Relaxed structures from a DFT study of interstitial H near the interface of amorphous Al2O3 on amorphous InGaZn4O7

They can include metastable forms and reference structures, such as a clean host or a free molecule. Learned potentials proposed many of the starting structures, and made any amorphous part.

A periodic cell (Al52Ga11HIn11O155Zn44, charge +1), relaxed in r2SCAN:
274
Lattice="11 0 0 0 11 0 0 0 25.5228" pbc="T T T"
O 2.183 0.319 0.019
Al 3.624 1.352 0.052
Zn 3.574 4.388 0.051
Zn 0.554 1.325 0.196
O 5.523 3.892 0.175
O 8.565 7.756 0.181
Zn 2.276 6.947 0.348
Al 10.685 4.579 0.353
Zn 10.523 7.904 0.437
Zn 5.094 8.639 0.385
Ga 6.649 0.503 0.516
O 7.008 9.733 0.592
In 7.563 5.82 0.662
O 3.211 8.832 0.79
Zn 8.619 2.317 1.416
O 2.998 5.598 1.447
O 6.015 7.199 1.437
O 3.961 1.879 1.71
O 10.422 1.561 1.831
O 6.876 1.37 2.126
O 7.756 3.989 2.068
O 10.85 4.475 2.145
O 0.866 7.608 2.096
In 7.745 8.452 2.13
In 5.702 3.196 2.279
Zn 4.468 6.517 2.386
Zn 1.351 5.708 2.569
O 8.702 6.606 2.577
Zn 2.364 8.886 2.613
Zn 10.694 10.899 2.779
Ga 3.053 0.955 3.044
O 9.537 9.361 2.978
O 1.669 10.677 3.037
Zn 0.332 2.781 3.163
O 4.878 4.877 3.336
Zn 10.481 7.673 3.522
In 8.937 4.821 3.64
O 3.798 7.908 3.623
O 6.953 9.573 3.677
Zn 6.324 0.608 3.841
O 2.158 2.426 3.81
O 4.404 10.977 3.817
O 5.466 2.496 4.406
O 1.945 5.468 4.44
Zn 5.246 8.974 4.446
Ga 8.659 10.008 4.625
O 10.193 3.372 4.705
In 3.424 3.851 4.662
O 10.295 0.169 4.795
Zn 5.74 5.77 4.842
O 0.942 8.393 4.85
O 9.949 6.33 5.054
Zn 2.615 7.29 5.07
Zn 1.081 10.351 5.092
O 7.564 5.023 5.281
O 7.67 0.432 5.362
O 6.367 7.397 5.588
Zn 4.319 0.579 5.678
In 0.366 4.838 5.736
Zn 9.428 1.579 5.901
Ga 8.144 6.867 5.931
O 8.931 8.661 5.864
O 4.646 4.67 6.1
O 2.452 0.251 6.15
In 6.455 3.261 6.174
O 5.012 9.767 6.226
O 1.821 3.58 6.625
In 10.793 7.98 6.598
O 3.284 7.696 6.83
Zn 6.639 10.781 6.896
Zn 1.494 1.65 6.96
O 5.428 1.462 7.062
O 8.202 2.482 7.129
Zn 5.367 8.132 7.237
Zn 2.892 9.606 7.325
O 0.572 6.158 7.435
O 10.703 1.476 7.592
O 0.861 9.428 7.571
O 8.717 6.859 7.761
Zn 4.679 5.124 7.983
O 6.239 4.029 8.227
Zn 2.344 6.789 8.213
O 6.756 9.602 8.418
Zn 9.677 2.868 8.522
Ga 1.962 3.847 8.474
Zn 4.225 1.2 8.55
O 5.583 6.762 8.565
Zn 0.059 10.827 8.601
O 2.55 2.117 8.826
Zn 6.95 2.31 8.757
Zn 7.287 5.622 8.862
Zn 10.232 5.726 8.928
O 3.862 10.313 8.921
O 3.112 5.098 9.126
In 8.349 8.493 9.144
O 0.401 3.971 9.414
O 8.79 4.473 9.351
O 9.523 10.134 9.67
O 2.399 7.634 9.887
O 5.631 1.368 9.965
O 8.504 2.037 10.039
Zn 5.723 10.22 10.044
O 1.193 10.972 10.235
O 10.431 7.124 10.268
O 7.51 7.097 10.447
Zn 5.503 7.311 10.414
In 2.811 9.552 10.575
Ga 8.562 0.378 10.804
In 2.033 1.774 10.866
Ga 8.402 3.669 11.089
Ga 1.073 7.237 11.069
Zn 3.45 5.088 11.205
O 4.723 8.91 11.267
O 7.19 10.348 11.335
Ga 5.4 2.505 11.379
O 6.581 3.919 11.356
Zn 0.373 4.426 11.358
Zn 10.737 9.937 11.366
O 3.655 3.114 11.468
Zn 8.966 6.945 11.748
O 9.575 4.923 11.848
O 4.913 6.146 11.937
O 1.193 8.826 12.004
O 9.825 0.459 12.119
O 1.695 5.751 12.053
O 3.046 0.199 12.206
O 0.724 2.702 12.164
O 9.407 8.671 12.625
H 2.245 10.905 12.682
Zn 6.457 5.33 12.774
O 8.431 2.602 12.851
Zn 4.723 7.85 12.987
Zn 7.731 9.574 13.016
O 5.594 1.599 13.103
Ga 10.186 1.994 13.13
Al 4.163 0.564 13.608
O 8.001 6.236 13.607
Zn 0.016 8.589 13.676
Zn 9.652 5.251 13.796
O 2.998 7.525 13.868
Al 1.979 6.065 14.01
Ga 7.113 2.427 14.107
Zn 4.326 3.302 14.137
O 6.349 8.317 14.107
Zn 1.594 2.69 14.153
O 2.726 4.425 14.214
O 0.184 6.671 14.177
O 0.285 1.189 14.323
O 6.185 4.074 14.328
O 10.482 3.672 14.396
O 4.246 9.964 14.39
O 3.239 1.694 14.463
O 7.211 10.646 14.594
O 1.273 9.626 14.8
Al 7.586 7.306 14.98
Al 2.871 8.879 14.972
Al 5.821 9.742 15.278
Al 0.384 10.993 15.534
O 7.803 1.9 15.749
O 9.093 7.806 15.824
O 1.757 5.996 15.931
O 9.722 10.419 15.923
Al 8.139 0.193 15.966
O 4.328 5.715 16.006
Al 0.124 6.731 16.015
Al 10.743 3.768 16.116
Al 2.92 4.481 16.148
Al 5.887 4.783 16.083
O 1.481 3.262 16.249
O 4.625 3.283 16.196
O 6.816 6.379 16.236
O 5.346 0.164 16.557
O 10.081 5.407 16.564
O 3.195 8.386 16.615
O 6.438 8.909 16.713
O 0.904 0.542 17.037
O 7.393 4.151 16.991
Al 9.74 8.975 16.966
Al 4.843 1.792 17.114
O 0.342 8.2 17.05
O 9.845 2.849 17.25
Al 3.546 6.507 17.441
Al 1.621 1.998 17.522
Al 7.957 2.521 17.54
Al 8.549 5.358 17.552
O 7.758 0.051 17.718
Al 6.442 7.464 17.816
O 3.288 1.536 17.935
O 3.044 4.752 17.926
Al 1.918 8.642 17.854
Al 6.104 10.264 17.995
O 6.172 2.326 18.217
O 5.053 6.54 18.448
O 7.804 6.606 18.572
O 2.435 7.195 18.645
O 9.477 9.435 18.664
O 2.219 10.046 18.833
O 1.097 2.939 18.918
O 8.781 1.915 19.123
Al 10.202 3.072 19.114
O 9.188 4.58 19.098
O 5.975 8.824 19.077
O 5.095 0.139 19.333
Al 8.952 0.153 19.254
Al 3.334 0.348 19.254
Al 2.505 4.185 19.482
Al 5.75 3.098 19.729
O 3.945 3.114 20.098
O 6.47 4.691 20.065
O 1.139 5.292 20.081
Al 5.204 5.927 20.103
O 0.731 8.414 20.131
Al 10.002 8.506 20.064
Al 8.2 5.621 20.164
O 10.677 0.257 20.263
Al 2.028 6.957 20.349
Al 1.186 10.146 20.424
O 9.349 6.992 20.477
O 3.575 5.585 20.648
Al 5.038 8.648 20.578
O 7.753 10.802 20.557
O 2.45 0.427 20.793
Al 6.106 0.351 20.879
O 10.542 3.03 20.951
O 3.307 8.344 20.987
O 5.903 2.074 21.159
O 5.859 7.165 21.199
Al 0.577 4.362 21.437
O 9.525 9.19 21.648
Al 10.747 1.429 21.679
O 5.296 9.988 21.671
Al 4.248 2.639 21.85
O 8.377 5.549 22.036
O 2.196 3.758 22.059
O 1.832 6.643 22.153
Al 9.032 7.299 22.2
Al 8.405 10.482 22.232
O 0.955 10.066 22.36
O 9.234 1.127 22.526
Al 3.29 5.34 22.522
Al 2.354 0.319 22.586
O 3.962 1.152 22.778
O 4.717 4.089 22.82
Al 2.972 8.078 22.76
O 6.837 0.324 22.999
O 1.068 1.611 22.951
O 10.793 4.812 22.978
O 7.635 7.942 23.015
Al 5.976 7.225 23.094
O 4.211 6.837 23.173
Al 8.959 4.579 23.35
O 10.436 7.497 23.291
O 7.555 3.38 23.404
Al 10.619 9.315 23.382
Al 5.07 10.57 23.397
O 3.257 9.853 23.504
Al 7.901 1.66 23.555
Al 0.816 6.358 23.669
Al 1.647 3.263 23.786
O 8.967 9.951 23.902
Al 6.043 4.218 24.004
O 2.284 5.096 24.104
O 5.759 8.873 24.105
O 6.536 5.883 24.216
O 1.934 7.872 24.236
Al 7.705 8.893 24.564
O 3.026 2.737 24.766
Al 2.123 9.573 25.027
O 5.052 0.416 25.095
O 0.398 3.158 25.118
O 9.075 4.732 25.135
O 0.298 9.552 25.098
O 8.021 1.477 25.283
O 0.349 6.146 25.441

A periodic cell (Al52Ga11HIn11O155Zn44, charge +1), relaxed in r2SCAN:
274
Lattice="11 0 0 0 11 0 0 0 25.5228" pbc="T T T"
Al 3.629 1.341 0.036
Zn 3.565 4.368 0.041
Zn 0.572 1.332 0.177
O 5.51 3.864 0.169
O 8.576 7.75 0.188
Al 10.696 4.574 0.344
Zn 2.299 6.917 0.307
Zn 10.538 7.888 0.44
Zn 5.102 8.631 0.383
Ga 6.652 0.497 0.519
O 7.02 9.728 0.585
In 7.577 5.823 0.666
O 3.212 8.812 0.777
Zn 8.618 2.317 1.408
O 2.998 5.589 1.438
O 6.017 7.2 1.448
O 3.952 1.866 1.699
O 10.432 1.568 1.815
O 6.872 1.366 2.127
O 7.762 3.993 2.059
O 10.857 4.468 2.139
O 0.859 7.602 2.121
In 7.75 8.456 2.13
In 5.706 3.201 2.266
Zn 4.455 6.527 2.385
Zn 1.356 5.706 2.57
O 8.7 6.608 2.592
Zn 2.363 8.881 2.591
Zn 10.675 10.902 2.749
Ga 3.054 0.961 3.043
O 9.539 9.361 2.984
O 1.665 10.677 3.021
Zn 0.329 2.779 3.17
O 4.856 4.879 3.319
Zn 10.475 7.671 3.537
In 8.941 4.816 3.642
O 3.789 7.918 3.634
O 6.955 9.595 3.666
O 2.154 2.417 3.825
Zn 6.29 0.647 3.868
O 4.377 10.995 3.869
O 5.495 2.538 4.375
Zn 5.279 8.951 4.439
O 1.943 5.47 4.453
Ga 8.649 10.025 4.62
O 10.196 3.375 4.717
In 3.426 3.843 4.663
O 10.283 0.192 4.78
Zn 5.743 5.738 4.813
O 0.922 8.42 4.894
Zn 1.065 10.379 5.024
O 9.945 6.334 5.064
Zn 2.592 7.309 5.076
O 7.563 5.012 5.277
O 7.679 0.468 5.351
O 6.338 7.367 5.574
Zn 4.229 0.44 5.758
In 0.373 4.837 5.757
Zn 9.413 1.591 5.915
Ga 8.123 6.86 5.913
O 8.897 8.67 5.867
O 4.625 4.687 6.105
O 2.359 0.164 6.241
In 6.426 3.252 6.183
O 5.125 9.741 6.225
In 10.762 7.986 6.612
O 1.796 3.546 6.663
O 3.202 7.751 6.859
Zn 6.662 10.831 6.894
O 5.352 1.462 7.018
Zn 1.462 1.625 7.039
O 8.178 2.484 7.16
Zn 5.249 8.091 7.19
O 0.57 6.174 7.437
Zn 2.665 9.577 7.491
O 10.655 1.448 7.639
O 8.688 6.845 7.747
O 0.692 9.366 7.802
Zn 4.664 5.171 7.989
O 6.228 4.086 8.213
Zn 2.31 6.813 8.279
Ga 1.957 3.83 8.515
O 6.872 9.754 8.484
Zn 4.206 1.229 8.554
Zn 9.684 2.862 8.574
O 5.537 6.842 8.609
Zn 6.994 2.401 8.793
Zn 10.947 10.866 8.752
O 2.528 2.107 8.9
Zn 7.263 5.657 8.886
Zn 10.233 5.711 8.933
O 3.806 10.306 8.932
O 3.09 5.123 9.122
In 8.407 8.489 9.083
O 0.372 4.005 9.406
O 8.764 4.472 9.36
O 5.669 1.44 9.909
Zn 5.635 10.244 9.861
O 9.355 10.181 9.85
O 2.493 7.691 9.954
O 8.502 2.036 10.139
O 10.442 7.169 10.204
O 1.094 0.029 10.363
O 7.513 7.169 10.429
Zn 5.526 7.417 10.473
In 2.765 9.652 10.711
Ga 8.332 0.391 10.929
In 2.176 1.735 11.007
Ga 1.079 7.259 11.044
Ga 8.415 3.72 11.125
Zn 3.452 5.181 11.214
O 6.589 3.977 11.323
Ga 5.388 2.565 11.353
Zn 0.394 4.402 11.373
O 4.79 9.077 11.435
Zn 10.683 9.985 11.449
O 3.682 3.247 11.497
Zn 8.972 6.937 11.712
O 6.812 10.587 11.676
O 3.597 0.362 11.753
O 9.607 4.991 11.833
O 4.949 6.208 11.933
O 1.683 5.767 12.045
O 1.152 8.826 12
O 0.621 2.619 12.101
O 9.542 0.314 12.315
Al 5.095 10.784 12.538
O 9.419 8.612 12.636
Zn 6.455 5.309 12.801
O 8.476 2.732 12.894
O 5.673 1.625 13.033
Ga 10.121 1.908 13.069
Zn 4.779 7.758 13.13
Zn 7.885 9.582 13.156
H 2.998 0.909 13.544
O 8.004 6.229 13.62
Zn 0.046 8.574 13.701
Zn 9.688 5.338 13.799
O 2.994 7.581 13.863
Zn 4.276 3 14.022
Ga 7.116 2.417 14.099
Zn 1.431 2.84 14.105
Al 2.046 6.077 14.064
O 6.397 8.317 14.118
O 4.404 9.993 14.085
O 2.934 1.604 14.209
O 2.782 4.417 14.206
O 6.174 4.043 14.318
O 0.275 6.708 14.263
O 10.656 3.888 14.419
O 0.044 1.363 14.481
O 7.189 10.653 14.615
O 1.251 9.775 14.656
Al 2.891 9.11 14.772
Al 7.6 7.305 14.999
Al 5.759 9.771 15.295
Al 0.357 0.049 15.514
O 7.806 1.886 15.75
O 9.069 7.824 15.847
O 9.72 10.412 15.926
Al 8.138 0.178 15.982
Al 5.948 4.76 16.022
O 1.894 5.986 16.007
O 4.537 3.13 16.061
Al 10.798 3.805 16.145
Al 3.003 4.354 16.113
O 4.377 5.62 16.058
Al 0.269 6.712 16.086
O 6.807 6.37 16.224
O 1.516 3.232 16.271
O 3.247 8.784 16.429
O 5.325 0.123 16.561
O 10.171 5.449 16.662
O 6.403 8.884 16.704
O 0.921 0.505 17.038
O 7.435 4.159 16.963
O 0.418 8.248 16.996
Al 9.786 8.967 16.954
Al 4.835 1.742 17.1
O 9.859 2.881 17.242
Al 1.629 1.963 17.536
Al 7.978 2.528 17.511
Al 3.564 6.288 17.517
Al 8.599 5.351 17.573
O 7.748 0.005 17.724
Al 2.049 8.738 17.697
Al 6.439 7.432 17.796
O 3.297 1.513 17.956
O 3.094 4.606 17.955
Al 6.098 10.218 17.985
O 6.165 2.344 18.169
O 5.073 6.487 18.466
O 2.496 7.253 18.533
O 7.804 6.582 18.574
O 9.516 9.412 18.658
O 1.098 2.892 18.943
O 2.239 10.029 18.852
O 8.794 1.885 19.085
Al 10.207 3.051 19.112
O 9.186 4.554 19.12
O 5.982 8.787 19.075
Al 8.963 0.122 19.236
O 5.121 0.123 19.33
Al 3.355 0.327 19.269
Al 2.518 4.114 19.534
Al 5.768 3.064 19.712
O 1.155 5.3 20.022
O 3.972 3.057 20.133
O 6.485 4.651 20.075
Al 5.23 5.89 20.12
Al 10.025 8.479 20.061
Al 8.197 5.605 20.17
O 0.75 8.385 20.157
O 10.693 0.246 20.264
Al 2.04 6.976 20.279
Al 1.201 10.126 20.415
O 9.366 6.966 20.477
O 3.587 5.552 20.62
Al 5.06 8.614 20.574
O 7.781 10.777 20.553
O 2.469 0.403 20.803
Al 6.135 0.311 20.868
O 10.534 3.039 20.951
O 3.328 8.312 20.958
O 5.963 2.041 21.146
O 5.882 7.135 21.205
Al 0.551 4.406 21.402
O 9.536 9.168 21.643
Al 10.76 1.432 21.666
O 5.318 9.956 21.666
Al 4.337 2.591 21.859
O 2.158 3.787 22.018
O 8.361 5.545 22.04
O 1.837 6.626 22.115
Al 9.037 7.292 22.197
Al 8.432 10.472 22.228
O 0.97 10.049 22.369
O 9.25 1.122 22.523
Al 3.282 5.323 22.491
Al 2.368 0.303 22.586
Al 2.976 8.055 22.73
O 3.994 1.123 22.781
O 4.724 4.065 22.814
O 1.087 1.606 22.933
O 6.855 0.302 22.999
O 10.781 4.828 22.96
O 7.644 7.928 23.023
Al 5.984 7.209 23.098
O 4.216 6.816 23.152
Al 8.958 4.576 23.347
O 10.44 7.486 23.292
O 7.558 3.368 23.409
Al 10.634 9.299 23.382
Al 5.087 10.543 23.392
O 3.274 9.829 23.489
Al 7.912 1.647 23.552
Al 0.821 6.35 23.646
Al 1.649 3.257 23.748
O 8.986 9.94 23.899
Al 6.045 4.206 24.009
O 2.29 5.084 24.084
O 5.766 8.854 24.107
O 6.532 5.87 24.232
O 1.943 7.855 24.21
Al 7.72 8.886 24.562
O 3.022 2.721 24.743
Al 2.132 9.554 25.006
O 5.058 0.397 25.096
O 0.401 3.158 25.091
O 9.084 4.732 25.133
O 0.311 9.525 25.102
O 8.027 1.466 25.282
O 0.367 6.139 25.434
O 2.188 0.305 25.513

A periodic cell (Al52Ga11HIn11O155Zn44, net moment 1 μB), relaxed in r2SCAN:
274
Lattice="11 0 0 0 11 0 0 0 25.5228" pbc="T T T"
Al 3.615 1.352 0.035
Zn 3.552 4.385 0.056
Zn 0.551 1.334 0.218
O 5.503 3.884 0.162
O 8.558 7.751 0.169
Al 10.673 4.574 0.352
Zn 2.226 6.973 0.397
Zn 5.08 8.63 0.392
Ga 6.633 0.494 0.518
Zn 10.505 7.894 0.462
O 7 9.725 0.585
In 7.555 5.807 0.678
O 3.196 8.846 0.787
Zn 8.606 2.302 1.424
O 2.983 5.595 1.442
O 6 7.197 1.428
O 3.945 1.873 1.689
O 10.41 1.549 1.824
O 6.863 1.363 2.119
O 7.743 3.975 2.059
O 10.845 4.463 2.138
O 0.871 7.594 2.088
In 7.741 8.443 2.136
In 5.688 3.193 2.284
Zn 4.46 6.506 2.391
O 8.672 6.578 2.544
Zn 1.35 5.677 2.597
Zn 2.364 8.892 2.635
Zn 10.694 10.893 2.79
Ga 3.05 0.957 3.043
O 9.542 9.342 2.98
O 1.665 10.681 3.018
Zn 0.322 2.769 3.178
O 4.87 4.872 3.339
Zn 10.505 7.674 3.541
In 8.936 4.808 3.64
O 3.799 7.907 3.617
O 6.962 9.581 3.674
Zn 6.33 0.611 3.846
O 2.155 2.427 3.8
O 4.408 10.971 3.793
O 5.468 2.49 4.402
Zn 5.246 8.981 4.436
O 1.939 5.46 4.463
Ga 8.662 10.011 4.635
O 10.19 3.358 4.716
In 3.42 3.84 4.69
O 10.295 0.168 4.796
Zn 5.745 5.771 4.842
O 0.965 8.408 4.839
O 9.947 6.338 5.031
Zn 2.623 7.278 5.074
Zn 1.082 10.369 5.118
O 7.565 5.016 5.279
O 7.676 0.444 5.364
O 6.383 7.405 5.571
Zn 4.329 0.608 5.654
In 0.362 4.826 5.775
Zn 9.445 1.586 5.914
Ga 8.162 6.869 5.916
O 8.94 8.675 5.886
O 2.47 0.286 6.133
O 4.658 4.677 6.103
In 6.468 3.26 6.176
O 5.019 9.783 6.208
In 10.821 8.018 6.599
O 1.851 3.571 6.68
O 3.306 7.708 6.822
Zn 6.629 10.81 6.899
O 5.419 1.484 7.047
Zn 1.495 1.645 6.988
O 8.225 2.489 7.149
Zn 5.381 8.142 7.22
Zn 2.923 9.628 7.297
O 0.587 6.205 7.436
O 0.88 9.499 7.537
O 10.718 1.457 7.639
O 8.707 6.846 7.754
Zn 4.68 5.12 7.982
O 6.251 4.039 8.224
Zn 2.373 6.795 8.203
O 6.756 9.626 8.415
Zn 9.719 2.887 8.535
Ga 1.98 3.819 8.537
O 5.589 6.763 8.547
Zn 4.235 1.243 8.554
Zn 0.079 10.816 8.684
Zn 7.011 2.341 8.768
Zn 7.299 5.631 8.823
Zn 10.233 5.749 8.9
O 3.887 10.341 8.875
O 2.547 2.103 8.961
In 8.357 8.514 9.096
O 3.122 5.11 9.158
O 0.396 4.035 9.418
O 8.796 4.493 9.361
O 9.532 10.119 9.736
O 5.688 1.418 9.923
O 2.397 7.712 9.855
Zn 5.717 10.261 10.038
O 8.577 2.057 10.081
O 10.445 7.165 10.256
O 7.529 7.124 10.43
Zn 5.531 7.295 10.393
O 1.13 10.892 10.378
In 2.885 9.633 10.571
Ga 8.585 0.381 10.812
In 2.133 1.678 11.02
Ga 1.098 7.186 10.988
Ga 8.425 3.706 11.091
Zn 3.486 5.102 11.199
O 4.766 8.866 11.231
O 7.156 10.427 11.348
Ga 5.43 2.483 11.379
O 6.603 3.927 11.355
Zn 0.393 4.399 11.36
Zn 10.752 9.939 11.548
O 3.732 3.196 11.612
Zn 8.982 6.954 11.702
O 3.485 0.296 11.816
O 9.607 4.966 11.854
O 4.912 6.172 11.969
O 1.7 5.768 12.071
O 1.285 8.721 12.078
O 9.746 0.43 12.236
O 0.713 2.675 12.172
O 9.394 8.694 12.618
Zn 6.464 5.335 12.752
O 8.455 2.691 12.894
H 1.835 8.426 12.855
Zn 4.704 7.89 12.957
Zn 7.676 9.61 12.984
O 5.64 1.629 13.132
Ga 10.167 2.005 13.132
Al 4.117 0.552 13.41
O 7.995 6.283 13.591
Zn 9.628 5.284 13.801
O 2.889 7.635 13.826
Zn 4.291 3.292 13.95
Al 1.98 6.079 14.016
Ga 7.102 2.448 14.104
Zn 1.564 2.722 14.141
O 6.281 8.339 14.096
Zn 10.538 8.537 14.114
O 2.724 4.46 14.234
O 3.176 1.684 14.27
O 6.182 4.1 14.315
O 0.214 6.668 14.306
O 0.185 1.298 14.438
O 10.53 3.769 14.404
O 4.183 10.008 14.353
O 7.196 10.619 14.611
O 1.131 9.61 14.803
Al 7.527 7.348 14.944
Al 2.793 8.988 14.979
Al 5.754 9.775 15.268
Al 0.359 0.036 15.55
O 9.053 7.97 15.679
O 7.777 1.897 15.756
Al 8.107 0.192 15.972
Al 5.913 4.783 16.033
O 4.376 5.71 16.006
O 1.898 6.023 16.017
O 9.713 10.46 15.971
O 4.586 3.247 16.117
Al 10.75 3.769 16.119
Al 3.008 4.412 16.135
Al 0.275 6.659 16.133
O 6.872 6.384 16.233
O 1.493 3.269 16.258
O 5.314 0.161 16.557
O 10.109 5.437 16.622
O 3.141 8.463 16.595
O 6.355 8.897 16.699
O 0.942 0.526 17.05
O 7.392 4.154 16.97
Al 9.718 8.988 16.974
Al 4.829 1.795 17.087
O 0.305 8.178 17.084
O 9.837 2.861 17.244
Al 3.5 6.467 17.409
Al 1.622 2.004 17.528
Al 7.945 2.529 17.525
Al 8.531 5.366 17.55
O 7.725 0.019 17.72
Al 6.411 7.466 17.808
O 3.289 1.546 17.94
O 3.086 4.703 17.93
Al 1.906 8.662 17.871
Al 6.068 10.256 17.991
O 6.153 2.339 18.19
O 5.017 6.555 18.434
O 7.787 6.619 18.568
O 2.411 7.184 18.619
O 9.457 9.426 18.667
O 1.082 2.936 18.921
O 2.223 10.053 18.855
O 8.765 1.904 19.097
Al 10.185 3.07 19.109
O 9.153 4.571 19.096
O 5.971 8.822 19.079
Al 8.927 0.144 19.25
O 5.089 0.141 19.341
Al 3.33 0.365 19.268
Al 2.507 4.177 19.494
Al 5.734 3.089 19.716
O 6.448 4.688 20.04
O 3.936 3.091 20.105
O 1.124 5.292 20.059
Al 5.183 5.924 20.081
O 0.727 8.419 20.113
Al 9.996 8.499 20.064
Al 8.177 5.622 20.164
O 10.662 0.258 20.255
Al 2.022 6.952 20.337
Al 1.175 10.154 20.432
O 9.347 6.981 20.47
O 3.558 5.571 20.628
Al 5.031 8.636 20.575
O 7.745 10.795 20.556
O 2.435 0.436 20.801
Al 6.102 0.342 20.897
O 10.519 3.032 20.94
O 3.299 8.327 20.973
O 5.909 2.073 21.148
O 5.852 7.15 21.183
Al 0.555 4.369 21.424
O 9.516 9.184 21.638
Al 10.733 1.432 21.673
O 5.285 9.971 21.668
Al 4.26 2.626 21.852
O 2.172 3.764 22.035
O 8.355 5.548 22.027
O 1.819 6.639 22.139
Al 9.023 7.295 22.195
Al 8.4 10.475 22.23
O 0.939 10.066 22.358
O 9.221 1.125 22.518
Al 3.275 5.329 22.513
Al 2.341 0.321 22.596
O 3.962 1.139 22.769
O 4.709 4.085 22.805
Al 2.964 8.064 22.755
O 1.056 1.617 22.932
O 6.825 0.32 22.977
O 10.77 4.816 22.961
O 7.623 7.945 23
Al 5.969 7.214 23.089
O 4.204 6.823 23.15
Al 8.939 4.581 23.348
O 10.431 7.492 23.276
O 7.54 3.375 23.392
Al 10.612 9.305 23.391
Al 5.059 10.549 23.398
O 3.247 9.838 23.486
Al 7.887 1.657 23.552
Al 0.812 6.353 23.67
Al 1.636 3.264 23.774
O 8.957 9.945 23.896
Al 6.028 4.216 24.004
O 2.267 5.086 24.085
O 5.745 8.86 24.101
O 6.534 5.877 24.204
O 1.935 7.856 24.234
Al 7.696 8.884 24.565
O 3.025 2.737 24.739
Al 2.113 9.565 25.02
O 5.041 0.405 25.082
O 0.392 3.159 25.105
O 9.065 4.726 25.126
O 0.291 9.529 25.096
O 8.002 1.468 25.274
O 0.331 6.141 25.43
O 2.168 0.325 25.478
